Relaxed structures from a DFT study of Al(CH3)Cl adsorbed on W(110)

They can include metastable forms and reference structures, such as a clean host or a free molecule. Learned potentials proposed many of the starting structures, and made any amorphous part.

A slab (AlCClH3W64), relaxed in rev-vdW-DF2 with the first 32 atoms held:
70
Lattice="10.9878 0 0 -3.6626 10.3594 0 0 0 25" pbc="T T F"
W 0 0 6
W 2.747 0 6
W 5.494 0 6
W 8.241 0 6
W -0.916 2.59 6
W 1.831 2.59 6
W 4.578 2.59 6
W 7.325 2.59 6
W -1.831 5.18 6
W 0.916 5.18 6
W 3.663 5.18 6
W 6.41 5.18 6
W -2.747 7.769 6
W 0 7.769 6
W 2.747 7.769 6
W 5.494 7.769 6
W 0.916 1.295 8.243
W 3.663 1.295 8.243
W 6.41 1.295 8.243
W 9.156 1.295 8.243
W 0 3.885 8.243
W 2.747 3.885 8.243
W 5.494 3.885 8.243
W 8.241 3.885 8.243
W -0.916 6.475 8.243
W 1.831 6.475 8.243
W 4.578 6.475 8.243
W 7.325 6.475 8.243
W -1.831 9.064 8.243
W 0.916 9.064 8.243
W 3.663 9.064 8.243
W 6.41 9.064 8.243
W 0.015 0.004 10.477
W 5.498 0.004 10.485
W 1.835 2.587 10.491
W 4.577 2.592 10.487
W 7.325 2.592 10.483
W 10.067 2.586 10.49
W 0.906 5.166 10.464
W 3.66 5.172 10.486
W 6.402 5.184 10.495
W 9.151 5.181 10.489
W -0.007 7.765 10.479
W 2.758 7.777 10.498
W 5.491 7.769 10.502
W 8.237 7.774 10.492
W -0.908 10.354 10.491
W 4.588 10.354 10.494
W 9.158 1.304 12.639
W 0.013 3.892 12.645
W 1.811 6.416 12.639
W 0.914 1.295 12.652
W 3.666 1.294 12.659
W 6.411 1.303 12.652
W 2.761 3.88 12.666
W 5.498 3.898 12.658
W 8.243 3.883 12.661
W 4.569 6.444 12.717
W 7.371 6.438 12.655
W -0.912 6.492 12.669
W -1.831 9.064 12.659
W 0.918 9.081 12.695
W 3.622 9.123 12.7
W 6.442 9.057 12.681
Cl 5.024 8.245 14.64
Al 2.088 7.833 14.817
C 2.264 7.811 16.767
H 2.947 7.013 17.093
H 2.646 8.773 17.141
H 1.281 7.629 17.227

A slab (AlCClH3W64), relaxed in rev-vdW-DF2 with the first 32 atoms held:
70
Lattice="10.9878 0 0 -3.6626 10.3594 0 0 0 25" pbc="T T F"
W 0 0 6
W 2.747 0 6
W 5.494 0 6
W 8.241 0 6
W -0.916 2.59 6
W 1.831 2.59 6
W 4.578 2.59 6
W 7.325 2.59 6
W -1.831 5.18 6
W 0.916 5.18 6
W 3.663 5.18 6
W 6.41 5.18 6
W -2.747 7.769 6
W 0 7.769 6
W 2.747 7.769 6
W 5.494 7.769 6
W 0.916 1.295 8.243
W 3.663 1.295 8.243
W 6.41 1.295 8.243
W 9.156 1.295 8.243
W 0 3.885 8.243
W 2.747 3.885 8.243
W 5.494 3.885 8.243
W 8.241 3.885 8.243
W -0.916 6.475 8.243
W 1.831 6.475 8.243
W 4.578 6.475 8.243
W 7.325 6.475 8.243
W -1.831 9.064 8.243
W 0.916 9.064 8.243
W 3.663 9.064 8.243
W 6.41 9.064 8.243
W 8.231 0.007 10.51
W 10.98 0.005 10.493
W -0.905 2.593 10.479
W 1.828 2.588 10.488
W 4.58 2.588 10.487
W 7.335 2.584 10.498
W -1.827 5.18 10.489
W 0.924 5.174 10.497
W 3.663 5.183 10.488
W 6.414 5.187 10.463
W 0.001 7.765 10.489
W 2.747 7.758 10.479
W 5.487 7.775 10.493
W 8.239 7.771 10.486
W -0.921 10.352 10.463
W 1.84 10.352 10.498
W 7.32 6.461 12.645
W -1.82 9.074 12.645
W 3.634 1.245 12.651
W 0.897 1.297 12.664
W 9.176 1.297 12.69
W 6.326 1.354 12.748
W 0.009 3.878 12.654
W 2.769 3.869 12.71
W 5.531 3.928 12.651
W 8.254 3.891 12.65
W -0.91 6.47 12.659
W 1.841 6.468 12.654
W 4.57 6.491 12.664
W 0.914 9.05 12.65
W 3.668 9.045 12.69
W 6.465 9.025 12.655
Cl 7.697 0.385 14.598
Al 4.539 2.617 14.734
C 4.559 2.608 16.695
H 4.606 1.578 17.079
H 3.65 3.083 17.094
H 5.431 3.161 17.076

A slab (AlCClH3W64), relaxed in rev-vdW-DF2 with the first 32 atoms held:
70
Lattice="10.9878 0 0 -3.6626 10.3594 0 0 0 25" pbc="T T F"
W 0 0 6
W 2.747 0 6
W 5.494 0 6
W 8.241 0 6
W -0.916 2.59 6
W 1.831 2.59 6
W 4.578 2.59 6
W 7.325 2.59 6
W -1.831 5.18 6
W 0.916 5.18 6
W 3.663 5.18 6
W 6.41 5.18 6
W -2.747 7.769 6
W 0 7.769 6
W 2.747 7.769 6
W 5.494 7.769 6
W 0.916 1.295 8.243
W 3.663 1.295 8.243
W 6.41 1.295 8.243
W 9.156 1.295 8.243
W 0 3.885 8.243
W 2.747 3.885 8.243
W 5.494 3.885 8.243
W 8.241 3.885 8.243
W -0.916 6.475 8.243
W 1.831 6.475 8.243
W 4.578 6.475 8.243
W 7.325 6.475 8.243
W -1.831 9.064 8.243
W 0.916 9.064 8.243
W 3.663 9.064 8.243
W 6.41 9.064 8.243
W 0.008 0 10.486
W 8.243 0.001 10.485
W 1.834 2.586 10.489
W 4.578 2.588 10.486
W 7.322 2.597 10.485
W 10.069 2.585 10.49
W 0.907 5.168 10.466
W 3.661 5.174 10.487
W 6.403 5.186 10.49
W 9.151 5.181 10.489
W -2.747 7.769 10.487
W -0.001 7.768 10.493
W 2.751 7.772 10.493
W 5.485 7.778 10.495
W -0.909 10.356 10.49
W 1.84 10.352 10.495
W 6.401 1.326 12.634
W 9.169 1.313 12.631
W 0.008 3.896 12.646
W 6.429 9.069 12.644
W 0.925 1.294 12.656
W 3.667 1.282 12.658
W 2.759 3.881 12.658
W 5.491 3.895 12.658
W 8.241 3.894 12.657
W 1.796 6.442 12.654
W -0.928 6.479 12.665
W 4.563 6.469 12.682
W 7.312 6.476 12.661
W 0.909 9.038 12.676
W -1.827 9.063 12.658
W 3.69 9.092 12.771
Al 2.856 7.576 14.805
H 3.99 10.333 14.84
C 3.617 9.406 15.313
H 2.748 9.724 15.914
H 4.427 9.07 15.981
Cl 2.476 6.621 16.666

A slab (AlCClH3W64), relaxed in rev-vdW-DF2 with the first 32 atoms held:
70
Lattice="10.9878 0 0 -3.6626 10.3594 0 0 0 25" pbc="T T F"
W 0 0 6
W 2.747 0 6
W 5.494 0 6
W 8.241 0 6
W -0.916 2.59 6
W 1.831 2.59 6
W 4.578 2.59 6
W 7.325 2.59 6
W -1.831 5.18 6
W 0.916 5.18 6
W 3.663 5.18 6
W 6.41 5.18 6
W -2.747 7.769 6
W 0 7.769 6
W 2.747 7.769 6
W 5.494 7.769 6
W 0.916 1.295 8.243
W 3.663 1.295 8.243
W 6.41 1.295 8.243
W 9.156 1.295 8.243
W 0 3.885 8.243
W 2.747 3.885 8.243
W 5.494 3.885 8.243
W 8.241 3.885 8.243
W -0.916 6.475 8.243
W 1.831 6.475 8.243
W 4.578 6.475 8.243
W 7.325 6.475 8.243
W -1.831 9.064 8.243
W 0.916 9.064 8.243
W 3.663 9.064 8.243
W 6.41 9.064 8.243
W 0.002 0.006 10.49
W 5.489 0.002 10.492
W 8.238 0.004 10.489
W 1.839 2.582 10.493
W 4.578 2.593 10.502
W 7.319 2.595 10.494
W 10.07 2.59 10.483
W 0.914 5.174 10.485
W 3.659 5.167 10.498
W 6.416 5.185 10.486
W 9.154 5.18 10.487
W -2.743 7.767 10.491
W 0.007 7.764 10.491
W 2.749 7.778 10.479
W 5.504 7.783 10.464
W -0.914 10.343 10.477
W 0.908 1.29 12.639
W 4.626 6.513 12.639
W 6.407 9.049 12.644
W 3.681 1.266 12.681
W 6.46 1.264 12.655
W 9.159 1.293 12.661
W -0.007 3.881 12.652
W 2.679 3.903 12.699
W 5.519 3.904 12.717
W 8.229 3.877 12.658
W -0.914 6.471 12.659
W 1.817 6.467 12.695
W 7.334 6.462 12.666
W -1.832 9.066 12.652
W 0.916 9.064 12.659
W 3.648 9.055 12.669
Cl 3.973 2.872 14.641
Al 3.386 5.774 14.816
C 3.462 5.609 16.766
H 2.674 4.939 17.138
H 4.437 5.217 17.092
H 3.32 6.598 17.229
